Relaxed structures from a DFT study of an interstitial N2 molecule in amorphous InGaZnO4

They can include metastable forms and reference structures, such as a clean host or a free molecule. Learned potentials proposed many of the starting structures, and made any amorphous part.

A periodic cell (Ga24In24N2O96Zn24), relaxed in r2SCAN:
170
Lattice="12.855 0 0 0 12.855 0 0 0 12.855" pbc="T T T"
N 7.038 3.136 0.066
O 5.446 7.511 0.161
O 8.262 7.393 0.348
O 11.247 8.623 0.33
O 0.826 7.719 0.358
In 2.833 7.898 0.444
O 3.029 9.964 0.524
Zn 4.778 10.794 0.865
In 7.969 11.486 0.926
O 0.88 4.019 0.968
O 0.255 10.895 0.963
Zn 11.241 10.496 1.077
Ga 5.896 0.726 1.215
Ga 6.667 8.54 1.225
In 5.141 5.759 1.334
Zn 0.696 0.455 1.449
Ga 10.259 0.962 1.394
In 11.747 4.101 1.484
Zn 2.456 3.053 1.57
Zn 12.362 7.464 1.708
O 4.357 1.649 1.847
O 11.176 6.006 1.763
Zn 9.396 6.701 1.787
O 10.055 2.782 1.882
O 8.062 9.621 1.987
O 11.768 0.294 2.133
O 3.477 6.883 2.105
O 6.186 11.985 2.095
O 2.265 12.203 2.058
O 6.511 4.497 2.194
O 5.315 9.465 2.268
O 9.068 12.739 2.338
O 6.957 1.838 2.401
Zn 8.234 3.414 2.387
O 3.707 4.254 2.617
In 1.363 10.484 2.733
O 6.254 7.051 2.84
O 1.587 1.799 2.873
O 10.614 10.462 2.985
In 5.375 3.011 3.202
O 8.796 5.216 3.173
O 0.297 8.567 3.151
In 3.273 0.588 3.344
O 9.92 7.77 3.409
Ga 9.146 9.409 3.426
Ga 2.978 5.664 3.452
Zn 4.622 8.138 3.526
Zn 7.964 0.739 3.682
O 12 3.712 3.658
O 1.211 6.069 3.698
Ga 7.042 5.66 3.793
O 2.747 9.311 3.804
In 6.16 10.788 3.765
Zn 11.104 12.253 3.761
Zn 10.373 2.703 3.983
Zn 11.794 9.415 4.187
Ga 1.671 7.864 4.294
O 0.02 11.196 4.34
In 0.365 1.917 4.54
O 8.579 2.446 4.508
O 4.315 11.967 4.461
O 11.279 1.147 4.741
O 4.29 1.988 4.703
Ga 0.134 4.927 4.659
In 9.897 6.153 4.727
O 3.53 6.877 4.773
O 8.022 9.881 4.805
O 6.305 4.249 4.875
O 6.973 12.522 4.982
O 5.37 9.334 5.082
O 7.828 6.694 5.313
Zn 3.651 10.301 5.271
O 1.23 3.647 5.387
O 11.816 5.994 5.542
O 11.009 8.956 5.843
In 5.216 0.457 5.858
O 1.158 0.607 5.94
O 9.989 11.893 5.907
Zn 4.821 3.627 6.008
Ga 0.642 11.73 5.996
O 1.219 8.027 6.06
Zn 8.137 11.465 6.091
In 7.001 8.527 6.156
In 7.844 2.998 6.376
O 9.482 4.859 6.431
O 2.196 10.88 6.396
Zn 10.568 0.861 6.562
Zn 12.281 7.682 6.628
O 3.55 4.756 6.753
Ga 10.746 10.486 6.807
O 5.819 2.216 6.946
In 3.921 6.818 6.931
Ga 1.973 3.856 7.098
Ga 7.952 5.864 7.061
O 5.975 6.97 7.222
Ga 1.988 9.268 7.193
O 8.777 1.325 7.307
O 3.851 9.031 7.339
O 12.354 11.158 7.381
Zn 11.32 5.173 7.492
O 7.119 10.335 7.482
O 11.916 1.844 7.55
O 4.624 12.622 7.716
O 0.586 4.816 7.798
Zn 0.925 1.152 7.878
O 2.54 2.298 7.904
O 7.298 4.364 7.907
O 8.358 7.406 8.009
O 11.54 6.991 8.194
In 5.081 10.636 8.247
O 9.787 10.052 8.298
In 4.491 1.84 8.61
O 2.771 6.92 8.674
O 1.094 9.13 8.731
Ga 8.592 1.111 9.11
Ga 11.508 2.625 9.14
Zn 6.679 7.366 9.058
In 10.064 8.06 9.105
Ga 8.212 10.63 9.172
O 11.123 4.42 9.302
O 1.028 12.566 9.255
In 1.15 5.92 9.441
In 12.671 10.6 9.517
Zn 2.81 12.163 9.685
O 6.938 1.652 9.751
O 3.713 10.551 9.807
O 10.018 1.89 9.927
O 4.778 3.528 9.86
In 6.849 3.912 9.903
In 2.896 8.681 9.889
O 6.454 11.186 9.87
O 8.904 12.264 9.906
O 0.132 2.159 10.138
O 5.298 8.286 10.061
O 4.129 0.691 10.357
O 8.261 9.146 10.365
O 6.563 6.008 10.506
O 11.338 9.131 10.505
O 1.948 4.448 10.704
Ga 11.136 5.466 10.839
O 11.813 12.065 10.826
O 12.655 6.556 10.888
O 9.814 6.771 10.895
In 6.133 0.056 10.994
Ga 0.315 0.47 10.971
Zn 6.302 9.559 11.05
Ga 3.615 3.927 11.241
O 8.445 4.155 11.243
O 1.046 9.656 11.213
Ga 5.008 6.788 11.323
O 3.179 7.285 11.375
Ga 10.099 12.394 11.367
Zn 9.784 2.827 11.652
Zn 8.167 6.027 11.714
O 1.98 12.396 11.721
Ga 12.614 8.289 11.761
In 0.64 3.293 11.881
In 9.553 8.803 12.012
Ga 3.329 0.774 12.114
O 11.354 4.066 12.103
O 4.566 5.118 12.26
O 10.01 1.033 12.446
O 2.949 2.543 12.386
N 6.089 2.818 12.466
O 0.29 1.335 12.634
Ga 1.597 10.775 12.566
O 9.711 10.988 12.609
O 7.233 0.336 12.718
O 6.532 10.092 12.809
O 4.701 12.624 12.769

A periodic cell (Ga24In24N2O96Zn24), relaxed in HSE06:
170
Lattice="12.855 0 0 0 12.855 0 0 0 12.855" pbc="T T T"
N 7.019 3.128 0.072
O 5.501 7.49 0.169
O 8.283 7.394 0.326
O 0.805 7.673 0.333
O 11.251 8.631 0.31
In 2.791 7.889 0.426
O 3.012 9.944 0.539
Zn 4.77 10.78 0.853
In 7.972 11.49 0.916
O 0.849 3.999 0.967
O 0.251 10.896 0.992
Zn 11.233 10.493 1.069
Ga 5.901 0.713 1.225
Ga 6.682 8.573 1.185
Ga 10.243 0.972 1.383
In 5.157 5.774 1.351
Zn 0.686 0.456 1.461
In 11.728 4.113 1.478
Zn 2.431 3.068 1.592
Zn 12.356 7.468 1.701
O 11.167 6.008 1.772
Zn 9.387 6.708 1.792
O 4.366 1.635 1.857
O 10.048 2.789 1.877
O 8.094 9.613 1.938
O 11.753 0.318 2.125
O 3.473 6.887 2.072
O 6.211 11.978 2.102
O 2.249 12.203 2.088
O 6.501 4.492 2.203
O 5.349 9.467 2.266
O 9.059 12.748 2.322
O 6.946 1.84 2.408
Zn 8.228 3.416 2.42
O 3.697 4.259 2.633
In 1.348 10.49 2.75
O 1.589 1.797 2.902
O 6.217 7.02 2.894
O 10.599 10.469 2.984
In 5.366 3.013 3.189
O 8.782 5.229 3.191
O 0.294 8.567 3.155
In 3.277 0.596 3.336
Ga 2.977 5.689 3.431
O 9.9 7.778 3.418
Ga 9.129 9.415 3.411
Zn 4.622 8.15 3.516
O 12.002 3.708 3.639
Zn 7.955 0.739 3.677
O 1.215 6.073 3.7
Zn 11.125 12.259 3.745
Ga 7.033 5.65 3.824
O 2.731 9.317 3.79
In 6.143 10.802 3.771
Zn 10.384 2.684 3.971
Zn 11.781 9.422 4.172
Ga 1.665 7.87 4.302
O 0.014 11.199 4.349
O 8.585 2.445 4.514
O 4.318 11.992 4.454
In 0.369 1.915 4.561
Ga 0.122 4.927 4.631
O 11.291 1.145 4.747
O 4.303 1.986 4.693
In 9.893 6.162 4.722
O 3.505 6.9 4.76
O 7.986 9.873 4.776
O 6.314 4.226 4.879
O 6.968 12.524 4.99
O 5.345 9.359 5.085
Zn 3.629 10.33 5.235
O 7.833 6.695 5.341
O 1.178 3.648 5.412
O 11.813 6.002 5.509
O 11.012 8.977 5.833
In 5.222 0.472 5.852
O 9.982 11.891 5.949
O 1.138 0.596 5.954
Zn 4.815 3.623 6.001
Ga 0.633 11.722 6.008
O 1.218 8.044 6.069
In 6.965 8.521 6.141
Zn 8.132 11.441 6.078
In 7.824 2.994 6.367
O 9.511 4.865 6.421
O 2.192 10.875 6.38
Zn 10.56 0.872 6.567
Zn 12.266 7.683 6.602
O 3.531 4.764 6.703
Ga 10.753 10.484 6.823
In 3.9 6.817 6.906
O 5.801 2.219 6.961
Ga 1.965 3.871 7.094
Ga 8.02 5.855 7.07
O 5.932 6.999 7.195
Ga 1.989 9.281 7.201
O 8.777 1.362 7.314
O 3.843 9.035 7.396
O 12.373 11.117 7.402
Zn 11.346 5.184 7.499
O 7.104 10.318 7.474
O 11.92 1.832 7.565
O 4.633 12.632 7.695
O 0.61 4.841 7.831
Zn 0.931 1.147 7.892
O 2.539 2.315 7.9
O 7.312 4.368 7.892
O 8.332 7.382 8.044
O 11.488 7.011 8.154
In 5.094 10.67 8.235
O 9.761 10.028 8.278
In 4.466 1.835 8.613
O 2.813 6.877 8.677
O 1.173 9.152 8.776
Zn 6.622 7.31 9.025
Ga 8.601 1.115 9.111
Ga 11.512 2.62 9.145
In 10.043 8.059 9.103
Ga 8.222 10.633 9.17
O 11.126 4.411 9.295
O 1.048 12.561 9.275
In 1.211 5.9 9.478
In 12.697 10.582 9.544
Zn 2.814 12.126 9.744
O 6.953 1.646 9.761
In 3.016 8.653 9.825
O 3.769 10.546 9.822
O 10.025 1.887 9.925
O 4.783 3.503 9.88
In 6.85 3.901 9.882
O 6.476 11.211 9.856
O 8.929 12.265 9.885
O 5.315 8.268 10.082
O 0.13 2.156 10.151
O 4.139 0.685 10.364
O 8.278 9.171 10.381
O 6.543 5.982 10.497
O 11.334 9.123 10.482
O 1.962 4.432 10.745
Ga 11.154 5.469 10.817
O 12.665 6.563 10.845
O 11.818 12.066 10.817
O 9.829 6.767 10.884
In 6.136 0.064 10.992
Ga 0.321 0.463 10.968
Zn 6.327 9.574 11.023
O 8.424 4.145 11.225
O 1 9.679 11.248
Ga 3.633 3.914 11.271
Ga 5.023 6.778 11.348
O 3.203 7.312 11.374
Ga 10.107 12.396 11.358
Zn 9.783 2.838 11.636
Zn 8.174 6.026 11.677
Ga 12.611 8.287 11.741
O 1.996 12.385 11.739
In 0.635 3.28 11.889
In 9.563 8.8 12.006
Ga 3.337 0.771 12.125
O 11.36 4.078 12.093
O 4.558 5.127 12.286
O 10.009 1.034 12.437
O 2.966 2.534 12.407
N 6.073 2.824 12.475
O 0.323 1.323 12.627
Ga 1.586 10.773 12.588
O 9.709 10.995 12.6
O 7.221 0.327 12.716
O 6.52 10.106 12.793
O 4.704 12.623 12.778
